Relaxed structures from a DFT study of S substituting for Al at the metastable form of the coincidence interface of Al-terminated θ-CuAl2(001) with N-terminated WC-type TaN(0001)

They can include metastable forms and reference structures, such as a clean host or a free molecule. Learned potentials proposed many of the starting structures, and made any amorphous part.

A periodic cell (Al69Cu35N60STa45), relaxed in r2SCAN with the first 48 atoms held:
210
Lattice="6.0007 6.0007 0 -12.0015 6.0007 0 1.5466 -1.2578 23.6513" pbc="T T T"
Al -7.892 7.924 0.047
Al -6.105 5.568 0.12
Cu -2.652 1.959 0.206
Cu -4.352 3.866 0.343
Cu -5.018 10.538 0.312
Cu 1.978 3.51 0.372
Ta -8.828 6.54 19.531
Ta 0.406 1.334 19.592
Ta -2.414 2.139 19.618
Ta -5.202 2.934 19.637
Ta 2.379 3.336 19.554
Ta -8.042 3.743 19.617
Ta -0.398 4.147 19.63
Ta 4.409 5.306 19.619
Ta -6.038 5.78 19.596
Ta 1.585 6.112 19.632
Ta -4.007 7.711 19.58
Ta -6.847 8.548 19.637
Ta -4.772 10.523 19.595
Ta -3.206 4.921 19.688
Ta -1.187 6.921 19.667
N 3.502 2.132 20.94
N -4.922 4.561 20.943
N -5.625 7.399 20.919
N 1.612 0.13 20.959
N -1.195 0.928 21.035
N -3.982 1.686 20.997
N 0.813 2.938 20.982
N -1.954 3.702 20.976
N 5.672 4.163 21.024
N 2.797 4.888 21.023
N -7.68 5.395 20.961
N 0.007 5.747 20.972
N -2.795 6.582 20.977
N -3.623 9.255 21.001
N -0.79 8.56 21.191
Al 0.096 -0.261 22.008
Al -0.747 2.615 22.022
Al -6.528 4.344 21.976
Al 3.145 6.457 22.017
Al -2.45 8.074 22.05
Al -5.279 8.895 21.996
Al 3.174 0.556 22.096
Al 2.391 3.307 22.133
Cu -4.434 6.116 22.146
Al 0.831 8.003 22.429
Cu -2.296 4.646 22.769
Al 0.194 5.395 22.819
Cu -0.254 2.57 0.25
Cu 0.564 7.697 0.602
Cu 4.308 4.385 0.662
Cu -1.99 4.686 0.657
Cu -8.523 5.126 0.68
Cu -5.415 7.97 0.738
Al -10.351 6.811 0.974
Al 2.265 5.922 1.38
Al -3.3 8.905 1.635
Al -1.092 0.655 1.717
Al -3.943 6.036 1.708
Al -1.334 6.926 2.03
Al 0.096 4.297 2.082
Al -5.977 3.783 2.221
Al -3.168 2.706 2.318
Al -7.207 6.702 2.286
Al -8.927 8.711 2.383
Al -6.033 9.847 2.386
Cu 0.727 1.934 2.905
Cu -8.143 4.572 3.09
Cu -2.199 4.824 3.112
Cu 0.789 7.578 3.146
Cu 3.844 4.83 3.163
Cu -5.133 7.676 3.182
Al -9.387 6.603 4.065
Al -1.269 2.712 4.305
Al 1.644 3.846 4.41
Al 5.799 5.685 4.389
Al 2.832 6.729 4.406
Al -3.136 6.786 4.391
Al -4.202 9.763 4.368
Al -4.289 3.756 4.478
Al -6.118 5.615 4.465
Al -0.213 5.723 4.512
Al -7.284 8.584 4.49
Al -1.236 8.646 4.461
Cu 0.667 1.689 5.43
Cu -2.233 4.74 5.519
Cu -8.248 4.766 5.491
Cu -5.174 7.763 5.553
Cu 3.734 4.648 5.665
Cu 0.773 7.725 5.675
Al 2.755 2.282 6.322
Al -10.326 5.732 6.602
Al -1.3 0.785 6.675
Al -3.154 2.746 6.686
Al -0.246 3.628 6.742
Al 1.661 5.645 6.701
Al -4.269 5.687 6.674
Al -7.148 6.723 6.736
Al -3.163 8.75 6.718
Al -6.28 3.796 6.771
Al -6.269 9.779 6.838
Al -1.274 6.728 6.85
Cu -2.203 4.69 7.981
Cu -8.356 4.819 7.975
Cu -5.142 7.813 7.974
Al 3.129 3.89 8.172
Al 0.915 7.741 8.306
Cu -4.467 4.062 8.648
Al 0.485 1.594 8.88
Cu -2.131 2.07 8.874
Al -8.845 7.035 8.937
Al -4.795 10.596 8.969
Al -6.225 5.783 9.104
Al -3.434 6.429 9.105
Cu -6.789 3.242 9.22
Al 4.703 5.62 9.155
Cu 2.234 6.055 9.235
Cu -3.19 8.838 9.237
Cu -0.433 3.926 9.31
Cu -6.878 8.893 9.29
Cu -0.973 6.58 9.355
S 1.716 3.931 9.951
Al -9.176 4.906 11.191
Al -7.211 7.01 11.218
Al -2.258 8.019 11.246
Al -5.175 8.954 11.209
Al 0.027 -0.225 11.334
Al 1.932 1.818 11.314
Al 3.983 3.828 11.3
Al -1.493 5.265 11.339
Al 0.482 7.215 11.293
Al -0.799 2.613 11.358
Al -6.326 4.135 11.353
Al -4.409 6.069 11.39
Al 3.165 6.541 11.396
N -1.186 0.957 12.348
N 3.594 2.164 12.294
N -7.618 5.341 12.297
N -10.371 6.134 12.326
N -5.588 7.367 12.303
N -3.58 9.33 12.335
N -1.938 3.755 12.412
N -4.853 4.585 12.428
N -2.784 6.526 12.371
N 1.986 7.674 12.392
N -0.771 8.521 12.361
N -6.36 10.149 12.352
N 0.785 2.855 12.461
N 2.912 4.952 12.454
N -0.033 5.783 12.471
Ta 0.402 1.332 13.85
Ta -2.416 2.162 13.794
Ta -5.177 2.934 13.792
Ta 2.397 3.354 13.791
Ta -7.999 3.736 13.808
Ta -0.368 4.141 13.818
Ta -3.195 4.918 13.8
Ta 4.426 5.347 13.85
Ta -6.013 5.752 13.817
Ta 1.607 6.111 13.814
Ta -8.8 6.544 13.793
Ta -1.194 6.939 13.85
Ta -3.992 7.744 13.812
Ta -6.792 8.551 13.8
Ta -4.782 10.538 13.812
N 3.603 2.144 15.237
N -4.805 4.542 15.249
N -7.606 5.336 15.244
N -5.6 7.347 15.247
N -3.595 9.337 15.248
N 1.61 0.131 15.251
N -1.212 0.953 15.277
N -4.005 1.738 15.256
N 0.802 2.937 15.262
N -2.002 3.744 15.26
N 5.613 4.133 15.256
N 2.81 4.941 15.262
N -0.003 5.745 15.28
N -2.807 6.532 15.268
N -0.794 8.547 15.265
Ta 0.395 1.335 16.708
Ta -2.405 2.139 16.715
Ta -5.201 2.936 16.72
Ta 2.401 3.338 16.692
Ta -7.994 3.729 16.709
Ta -0.404 4.138 16.72
Ta -3.202 4.933 16.728
Ta 4.404 5.339 16.719
Ta -6 5.735 16.706
Ta 1.6 6.14 16.72
Ta -8.799 6.534 16.682
Ta -1.199 6.936 16.735
Ta -3.997 7.727 16.706
Ta -6.8 8.537 16.702
Ta -4.797 10.531 16.704
N 1.585 0.135 18.114
N -1.209 0.935 18.141
N 3.592 2.143 18.109
N 0.789 2.934 18.124
N 5.598 4.134 18.142
N 2.802 4.94 18.137
N -7.611 5.335 18.122
N -5.622 7.349 18.123
N -3.601 9.331 18.128
N -4.011 1.741 18.157
N -2.014 3.74 18.164
N -4.81 4.539 18.163
N -0.007 5.742 18.16
N -2.797 6.52 18.164
N -0.804 8.541 18.161

A slab (Al69Cu35N60STa45), relaxed in r2SCAN with the first 48 atoms held:
210
Lattice="6.0007 6.0007 0 -12.0015 6.0007 0 0 0 35.68" pbc="T T F"
Ta 0.406 1.334 13.439
Ta 2.379 3.336 13.401
Ta -6.038 5.78 13.444
Ta -8.828 6.54 13.379
Ta -4.007 7.711 13.428
Ta -4.772 10.523 13.443
Ta -2.414 2.139 13.466
Ta -5.202 2.934 13.484
Ta -0.398 4.147 13.478
Ta -3.206 4.921 13.535
Ta 4.409 5.306 13.467
Ta 1.585 6.112 13.48
Ta -1.187 6.921 13.515
Ta -6.847 8.548 13.485
Ta -2.041 9.744 13.464
N 0.813 2.938 14.83
N -1.954 3.702 14.824
N -4.922 4.561 14.791
N -7.68 5.395 14.809
N 0.007 5.747 14.82
N -10.389 6.131 14.807
N -2.795 6.582 14.825
N -5.625 7.399 14.766
N 2.019 7.687 14.844
N -8.499 8.133 14.788
N -3.623 9.255 14.849
N -1.195 0.928 14.883
N 2.797 4.888 14.87
N -6.329 10.164 14.871
N -0.79 8.56 15.039
Al -6.528 4.344 15.823
Al -5.279 8.895 15.844
Al -0.747 2.615 15.869
Al 3.145 6.457 15.865
Al -8.827 6.557 15.943
Al -2.45 8.074 15.897
Al -5.905 11.74 15.856
Al 2.391 3.307 15.981
Cu -4.434 6.116 15.994
Al 0.831 8.003 16.276
Cu -2.296 4.646 16.617
Al 0.194 5.395 16.667
Al -6.345 6.666 17.546
Al -4.558 4.31 17.619
Cu -1.106 0.701 17.705
Cu -2.805 2.608 17.842
Cu -3.472 9.281 17.811
Cu -8.476 8.254 17.87
N -1.285 1.008 6.515
N 0.716 3.008 6.51
N -2.081 3.806 6.535
N -4.876 4.602 6.535
N 2.718 5.01 6.513
N -7.678 5.402 6.508
N -0.08 5.806 6.534
N -10.484 6.207 6.499
N -2.877 6.602 6.536
N -5.68 7.405 6.513
N 1.92 7.806 6.534
N -8.482 8.209 6.498
N -0.876 8.601 6.533
N -3.679 9.405 6.512
N -6.485 10.209 6.506
Ta 0.368 1.355 7.565
Ta -2.43 2.154 7.592
Ta -5.227 2.951 7.6
Ta 2.369 3.357 7.561
Ta -0.429 4.154 7.59
Ta -3.226 4.951 7.605
Ta 4.369 5.357 7.573
Ta -6.029 5.753 7.578
Ta 1.571 6.155 7.591
Ta -8.831 6.555 7.553
Ta -1.226 6.951 7.603
Ta -4.029 7.754 7.579
Ta -6.83 8.556 7.566
Ta -2.028 9.753 7.578
Ta -4.831 10.555 7.564
N -1.212 0.933 9.141
N 0.786 2.936 9.135
N 2.791 4.938 9.14
N -7.603 5.324 9.136
N -10.412 6.129 9.124
N -5.606 7.33 9.14
N -8.407 8.135 9.125
N -3.603 9.326 9.14
N -6.409 10.132 9.134
N -2.01 3.733 9.162
N -4.803 4.528 9.164
N -0.008 5.734 9.162
N -2.801 6.525 9.165
N 1.991 7.733 9.161
N -0.803 8.526 9.162
Ta 0.388 1.331 10.541
Ta 2.391 3.334 10.535
Ta -8.81 6.53 10.525
Ta -6.809 8.534 10.547
Ta -4.809 10.529 10.542
Ta -2.409 2.132 10.571
Ta -5.208 2.931 10.581
Ta -0.41 4.133 10.568
Ta -3.208 4.929 10.589
Ta 4.394 5.333 10.554
Ta -6.007 5.731 10.555
Ta 1.593 6.134 10.57
Ta -1.205 6.93 10.585
Ta -4.005 7.725 10.554
Ta -2.004 9.727 10.557
N -1.21 0.93 11.993
N 0.785 2.931 11.978
N -2.016 3.737 12.025
N -4.814 4.538 12.026
N 2.799 4.939 11.992
N -7.615 5.333 11.98
N -0.011 5.74 12.019
N -10.423 6.135 11.968
N -2.799 6.518 12.026
N -5.626 7.349 11.982
N 1.987 7.739 12.018
N -8.414 8.142 11.964
N -0.809 8.538 12.023
N -3.607 9.33 11.986
N -6.409 10.135 11.997
Cu 1.278 1.339 17.734
Cu 2.104 6.449 18.092
Cu -0.447 3.453 18.166
Cu -6.972 3.899 18.219
Cu -3.835 6.731 18.25
Cu -6.098 9.145 18.188
Al -8.822 5.572 18.504
Al 3.84 4.674 18.88
Al -1.74 7.7 19.231
Al -2.405 4.778 19.252
Al -5.538 11.496 19.31
Al 0.214 5.723 19.543
Al 1.658 3.066 19.573
Al -4.457 2.574 19.738
Al -1.547 1.539 19.807
Al -5.595 5.468 19.815
Al -7.312 7.488 19.884
Al -4.39 8.649 19.924
Cu -9.625 6.714 20.511
Cu -0.603 3.623 20.646
Cu 2.379 6.375 20.599
Cu -6.591 3.399 20.693
Cu -3.538 6.459 20.748
Cu -6.528 9.622 20.667
Al -7.633 5.5 21.805
Al 4.476 5.587 21.816
Al 0.386 1.543 21.851
Al -8.676 8.665 21.904
Al -4.49 10.539 21.874
Al -2.708 2.591 21.955
Al 1.369 4.512 21.985
Al -1.55 5.555 21.955
Al -5.645 7.413 22
Al 0.339 7.429 21.982
Al -2.617 8.527 21.988
Al -4.564 4.424 22.06
Cu -9.593 6.572 23.045
Cu -6.665 3.513 23.134
Cu -0.614 3.514 23.081
Cu 2.373 6.508 23.114
Cu -6.591 9.562 23.137
Cu -3.569 6.503 23.173
Al 3.273 4.415 24.014
Al -1.584 1.502 24.076
Al -7.539 7.443 24.1
Al -5.619 11.645 24.066
Al -8.729 4.586 24.239
Al -4.615 8.556 24.223
Al -4.669 2.499 24.304
Al -2.657 4.423 24.277
Al -5.673 5.523 24.333
Al 1.371 2.427 24.431
Al 0.344 5.45 24.355
Al -1.53 7.411 24.389
Cu -0.683 3.335 25.591
Cu -6.851 3.487 25.593
Cu -3.628 6.563 25.622
Al -6.729 9.801 25.818
Al 2.632 6.393 25.857
Cu -0.709 0.542 26.101
Cu -5.994 7.361 26.153
Cu -3.043 2.871 26.308
Cu 2.68 3.952 26.319
Al -3.358 9.233 26.475
Al -10.392 5.732 26.576
Al -8.519 7.712 26.635
Cu 0.695 7.819 26.624
Al -4.798 4.612 26.752
Cu 0.592 5.074 26.825
Al -1.906 5.007 26.943
Al -7.514 5.358 26.931
Cu 1.007 2.253 27.011
Cu -1.765 7.44 27.04
Al -1.45 1.797 28.098
Al -3.984 7.119 28.074
Al 5.041 5.081 28.279
Al -0.715 9.161 28.322
Al -6.435 8.429 28.418
Al 2.326 5.639 28.601
Al -3.986 2.399 28.668
Al -0.191 6.467 28.669
Al 2.791 3.036 28.835
Al -4.247 10.237 28.846
Al -11.069 6.874 29.041
Al -5.775 5.664 29.151
Al -8.355 6.444 29.261
S -5.353 3.602 30.195

A slab (Al70Cu35N60Ta45), relaxed in r2SCAN with the first 48 atoms held:
210
Lattice="6.0007 6.0007 0 -12.0015 6.0007 0 0 0 35.68" pbc="T T F"
Ta 0.406 1.334 13.439
Ta 2.379 3.336 13.401
Ta -6.038 5.78 13.444
Ta -8.828 6.54 13.379
Ta -4.007 7.711 13.428
Ta -4.772 10.523 13.443
Ta -2.414 2.139 13.466
Ta -5.202 2.934 13.484
Ta -0.398 4.147 13.478
Ta -3.206 4.921 13.535
Ta 4.409 5.306 13.467
Ta 1.585 6.112 13.48
Ta -1.187 6.921 13.515
Ta -6.847 8.548 13.485
Ta -2.041 9.744 13.464
N 0.813 2.938 14.83
N -1.954 3.702 14.824
N -4.922 4.561 14.791
N -7.68 5.395 14.809
N 0.007 5.747 14.82
N -10.389 6.131 14.807
N -2.795 6.582 14.825
N -5.625 7.399 14.766
N 2.019 7.687 14.844
N -8.499 8.133 14.788
N -3.623 9.255 14.849
N -1.195 0.928 14.883
N 2.797 4.888 14.87
N -6.329 10.164 14.871
N -0.79 8.56 15.039
Al -6.528 4.344 15.823
Al -5.279 8.895 15.844
Al -0.747 2.615 15.869
Al 3.145 6.457 15.865
Al -8.827 6.557 15.943
Al -2.45 8.074 15.897
Al -5.905 11.74 15.856
Al 2.391 3.307 15.981
Cu -4.434 6.116 15.994
Al 0.831 8.003 16.276
Cu -2.296 4.646 16.617
Al 0.194 5.395 16.667
Al -6.345 6.666 17.546
Al -4.558 4.31 17.619
Cu -1.106 0.701 17.705
Cu -2.805 2.608 17.842
Cu -3.472 9.281 17.811
Cu -8.476 8.254 17.87
N -1.285 1.008 6.515
N 0.716 3.008 6.51
N -2.081 3.806 6.535
N -4.876 4.602 6.535
N 2.718 5.01 6.513
N -7.678 5.402 6.508
N -0.08 5.806 6.534
N -10.485 6.207 6.499
N -2.877 6.602 6.536
N -5.68 7.404 6.512
N 1.92 7.806 6.534
N -8.482 8.209 6.498
N -0.876 8.601 6.533
N -3.679 9.405 6.512
N -6.485 10.209 6.506
Ta 0.368 1.355 7.565
Ta -2.43 2.154 7.592
Ta -5.227 2.951 7.6
Ta 2.369 3.357 7.561
Ta -0.429 4.154 7.59
Ta -3.226 4.951 7.605
Ta 4.369 5.357 7.573
Ta -6.029 5.753 7.578
Ta 1.571 6.155 7.591
Ta -8.831 6.555 7.553
Ta -1.226 6.951 7.603
Ta -4.029 7.754 7.579
Ta -6.83 8.556 7.566
Ta -2.028 9.753 7.578
Ta -4.831 10.555 7.564
N -1.212 0.933 9.141
N 0.786 2.935 9.135
N 2.791 4.938 9.14
N -7.603 5.324 9.136
N -10.412 6.129 9.124
N -5.606 7.33 9.14
N -8.407 8.134 9.125
N -3.603 9.326 9.14
N -6.409 10.132 9.134
N -2.01 3.733 9.162
N -4.803 4.528 9.163
N -0.008 5.734 9.162
N -2.801 6.525 9.165
N 1.991 7.733 9.161
N -0.803 8.526 9.162
Ta 0.387 1.331 10.542
Ta 2.391 3.334 10.535
Ta -8.81 6.53 10.525
Ta -6.809 8.534 10.547
Ta -4.809 10.529 10.542
Ta -2.409 2.132 10.571
Ta -5.208 2.931 10.581
Ta -0.411 4.133 10.568
Ta -3.208 4.929 10.588
Ta 4.394 5.333 10.554
Ta -6.007 5.731 10.555
Ta 1.593 6.134 10.57
Ta -1.205 6.93 10.585
Ta -4.006 7.725 10.554
Ta -2.004 9.727 10.557
N -1.21 0.93 11.993
N 0.785 2.931 11.978
N -2.016 3.737 12.025
N -4.814 4.537 12.026
N 2.799 4.939 11.992
N -7.615 5.332 11.98
N -0.01 5.74 12.019
N -10.423 6.134 11.968
N -2.799 6.518 12.026
N -5.626 7.348 11.982
N 1.987 7.739 12.019
N -8.414 8.142 11.964
N -0.809 8.538 12.023
N -3.607 9.33 11.986
N -6.409 10.135 11.997
Cu 1.281 1.322 17.739
Cu 2.101 6.459 18.09
Cu -0.457 3.46 18.167
Cu -6.966 3.892 18.224
Cu -3.825 6.73 18.248
Cu -6.116 9.143 18.179
Al -8.813 5.564 18.492
Al 3.822 4.686 18.918
Al -2.402 4.793 19.247
Al -1.748 7.71 19.262
Al -5.53 11.458 19.278
Al 1.641 3.061 19.547
Al 0.224 5.721 19.535
Al -1.552 1.547 19.813
Al -4.422 2.633 19.773
Al -5.587 5.457 19.819
Al -7.308 7.472 19.886
Al -4.425 8.621 19.914
Cu -9.642 6.714 20.477
Cu 2.373 6.428 20.603
Cu -6.58 3.396 20.71
Cu -0.616 3.634 20.652
Cu -6.553 9.617 20.665
Cu -3.537 6.458 20.757
Al 0.38 1.554 21.845
Al -7.637 5.483 21.793
Al 4.469 5.601 21.823
Al -4.508 10.545 21.831
Al 1.349 4.55 21.92
Al -8.714 8.653 21.859
Al -2.675 2.596 21.996
Al -1.542 5.572 21.971
Al -5.673 7.412 22.023
Al 0.359 7.445 22.003
Al -2.63 8.562 21.965
Al -4.55 4.426 22.064
Cu -9.593 6.55 23.014
Cu -0.596 3.534 23.117
Cu 2.407 6.532 23.133
Cu -6.632 9.544 23.133
Cu -6.644 3.53 23.158
Cu -3.591 6.516 23.167
Al 3.142 4.356 23.924
Al -5.617 11.622 24.02
Al -1.555 1.566 24.206
Al -8.704 4.57 24.236
Al -7.631 7.445 24.165
Al -4.618 2.542 24.312
Al -2.598 4.508 24.312
Al 0.419 5.452 24.346
Al -5.708 5.589 24.338
Al -1.56 7.46 24.298
Al -4.617 8.563 24.258
Al 1.305 2.314 24.388
Cu -6.74 3.512 25.618
Cu -3.651 6.576 25.61
Al -6.858 9.788 25.633
Cu -0.54 3.458 25.736
Al 2.652 6.374 25.874
Cu -2.924 2.884 26.122
Cu 2.098 3.927 26.088
Cu 5.334 6.244 26.124
Cu -6.081 7.477 26.219
Al -10.228 5.603 26.482
Al -3.146 9.128 26.521
Al -4.788 4.612 26.718
Cu -1.523 7.327 26.797
Al -8.601 7.932 26.757
Cu 0.914 7.993 26.806
Cu 0.35 5.554 26.856
Al -7.513 5.455 26.959
Cu 0.935 1.899 27.099
Al -2.08 4.942 27.178
Al -1.527 1.752 27.9
Al 3.975 4.856 27.948
Al -4.113 7.073 28.005
Al -5.48 9.489 27.976
Al -0.731 9.141 28.313
Al 1.386 3.982 28.538
Al 2.011 6.582 28.641
Al -3.69 3.172 28.712
Al -11.681 6.047 28.8
Al -6.972 7.432 28.874
Al -0.636 6.443 29.038
Al -9.636 7.686 29.302
Al -5.623 5.247 29.389
Al -2.986 5.461 29.795

A slab (Al69Cu35N60STa45), relaxed in r2SCAN with the first 48 atoms held:
210
Lattice="6.0007 6.0007 0 -12.0015 6.0007 0 0 0 35.68" pbc="T T F"
Ta 0.406 1.334 13.439
Ta 2.379 3.336 13.401
Ta -6.038 5.78 13.444
Ta -8.828 6.54 13.379
Ta -4.007 7.711 13.428
Ta -4.772 10.523 13.443
Ta -2.414 2.139 13.466
Ta -5.202 2.934 13.484
Ta -0.398 4.147 13.478
Ta -3.206 4.921 13.535
Ta 4.409 5.306 13.467
Ta 1.585 6.112 13.48
Ta -1.187 6.921 13.515
Ta -6.847 8.548 13.485
Ta -2.041 9.744 13.464
N 0.813 2.938 14.83
N -1.954 3.702 14.824
N -4.922 4.561 14.791
N -7.68 5.395 14.809
N 0.007 5.747 14.82
N -10.389 6.131 14.807
N -2.795 6.582 14.825
N -5.625 7.399 14.766
N 2.019 7.687 14.844
N -8.499 8.133 14.788
N -3.623 9.255 14.849
N -1.195 0.928 14.883
N 2.797 4.888 14.87
N -6.329 10.164 14.871
N -0.79 8.56 15.039
Al -6.528 4.344 15.823
Al -5.279 8.895 15.844
Al -0.747 2.615 15.869
Al 3.145 6.457 15.865
Al -8.827 6.557 15.943
Al -2.45 8.074 15.897
Al -5.905 11.74 15.856
Al 2.391 3.307 15.981
Cu -4.434 6.116 15.994
Al 0.831 8.003 16.276
Cu -2.296 4.646 16.617
Al 0.194 5.395 16.667
Al -6.345 6.666 17.546
Al -4.558 4.31 17.619
Cu -1.106 0.701 17.705
Cu -2.805 2.608 17.842
Cu -3.472 9.281 17.811
Cu -8.476 8.254 17.87
N -1.285 1.008 6.515
N 0.716 3.008 6.51
N -2.081 3.806 6.535
N -4.876 4.602 6.535
N 2.718 5.01 6.514
N -7.678 5.402 6.508
N -0.08 5.806 6.534
N -10.485 6.207 6.499
N -2.877 6.602 6.536
N -5.68 7.405 6.513
N 1.92 7.806 6.534
N -8.482 8.209 6.498
N -0.876 8.601 6.533
N -3.679 9.405 6.512
N -6.485 10.209 6.506
Ta 0.368 1.355 7.565
Ta -2.43 2.154 7.592
Ta -5.227 2.951 7.601
Ta 2.369 3.357 7.561
Ta -0.429 4.154 7.59
Ta -3.226 4.951 7.605
Ta 4.369 5.357 7.573
Ta -6.029 5.753 7.578
Ta 1.571 6.155 7.591
Ta -8.831 6.555 7.554
Ta -1.226 6.951 7.603
Ta -4.029 7.754 7.579
Ta -6.83 8.556 7.566
Ta -2.028 9.753 7.578
Ta -4.831 10.555 7.564
N -1.212 0.933 9.141
N 0.786 2.936 9.135
N 2.791 4.938 9.14
N -7.603 5.325 9.136
N -10.412 6.129 9.125
N -5.606 7.33 9.141
N -8.407 8.135 9.125
N -3.603 9.326 9.14
N -6.409 10.132 9.134
N -2.01 3.734 9.162
N -4.803 4.528 9.164
N -0.008 5.734 9.162
N -2.801 6.525 9.165
N 1.991 7.733 9.161
N -0.803 8.527 9.162
Ta 0.388 1.331 10.542
Ta 2.391 3.334 10.535
Ta -8.81 6.53 10.525
Ta -6.809 8.534 10.547
Ta -4.809 10.529 10.542
Ta -2.409 2.132 10.571
Ta -5.208 2.931 10.581
Ta -0.411 4.133 10.568
Ta -3.208 4.929 10.589
Ta 4.394 5.333 10.554
Ta -6.007 5.731 10.555
Ta 1.593 6.134 10.57
Ta -1.205 6.93 10.585
Ta -4.005 7.725 10.554
Ta -2.004 9.727 10.557
N -1.21 0.93 11.993
N 0.785 2.931 11.978
N -2.016 3.737 12.025
N -4.814 4.538 12.026
N 2.799 4.939 11.992
N -7.615 5.333 11.98
N -0.01 5.74 12.019
N -10.423 6.135 11.968
N -2.799 6.518 12.026
N -5.626 7.349 11.982
N 1.987 7.739 12.019
N -8.414 8.142 11.964
N -0.809 8.538 12.023
N -3.607 9.33 11.986
N -6.409 10.135 11.997
Cu 1.275 1.35 17.741
Cu 2.115 6.449 18.108
Cu -0.429 3.44 18.171
Cu -6.979 3.912 18.208
Cu -3.821 6.72 18.232
Cu -6.112 9.14 18.178
Al -8.828 5.575 18.483
Al 3.835 4.671 18.853
Al -2.377 4.768 19.232
Al -1.719 7.688 19.193
Al -5.539 11.465 19.275
Al 1.69 3.044 19.616
Al 0.247 5.714 19.572
Al -1.557 1.502 19.82
Al -4.416 2.542 19.753
Al -5.617 5.469 19.806
Al -7.347 7.469 19.891
Al -4.419 8.622 19.904
Cu -9.649 6.682 20.493
Cu -0.579 3.61 20.635
Cu -6.554 9.61 20.647
Cu -6.57 3.375 20.669
Cu 2.405 6.339 20.664
Cu -3.533 6.441 20.69
Al 0.363 1.482 21.842
Al -7.682 5.449 21.788
Al 4.452 5.524 21.906
Al -1.53 5.578 21.915
Al -2.611 8.532 21.916
Al -4.532 10.506 21.887
Al -2.7 2.516 21.979
Al -4.54 4.38 21.997
Al 1.424 4.477 22.05
Al -5.681 7.381 21.984
Al 0.388 7.423 21.997
Al -8.7 8.63 21.979
Cu -0.626 3.512 23.026
Cu -9.626 6.492 23.022
Cu -6.658 3.514 23.118
Cu -3.569 6.497 23.079
Cu -6.602 9.506 23.106
Cu 2.413 6.426 23.234
Al -7.578 7.392 24.108
Al -4.564 8.578 24.125
Al -1.571 1.525 24.156
Al -2.673 4.412 24.218
Al -5.65 11.525 24.209
Al 1.383 2.365 24.29
Al -4.634 2.532 24.326
Al -8.7 4.584 24.33
Al -5.625 5.526 24.258
Al 0.269 5.532 24.31
Al -1.631 7.504 24.342
Al 3.438 4.305 24.401
Cu -0.538 3.458 25.458
Cu -3.687 6.551 25.51
Cu -6.738 3.513 25.595
Al 2.468 6.441 25.822
Cu -0.282 1.026 26.136
Cu -5.843 7.633 26.139
Cu 0.191 7.282 26.195
Cu -2.725 2.728 26.347
Al -7.282 5.687 26.504
Al -9.959 6.089 26.517
Al -8.136 8.353 26.509
Al -4.575 4.394 26.567
Al -1.771 5.346 26.563
Al -3.827 9.277 26.572
Cu 1.479 2.577 26.841
Al -6.397 10.589 26.85
Cu 0.703 5.003 26.902
Cu -2.032 7.772 26.982
Cu 3.164 4.522 27.137
Al -0.712 3.266 28.015
Al -3.974 6.698 28.034
Al 3.998 6.735 28.085
Al -6.668 3.422 28.162
Al 1.699 8.088 28.301
Al -0.57 6.576 28.641
Al -6.013 8.282 28.567
Al 0.522 0.987 28.702
Al -3.066 4.311 28.881
Al -8.279 5.479 28.935
Al -4.651 10.499 28.983
Al 2.448 2.926 29.091
Al 1.833 5.449 29.11
S -7.786 7.561 29.91
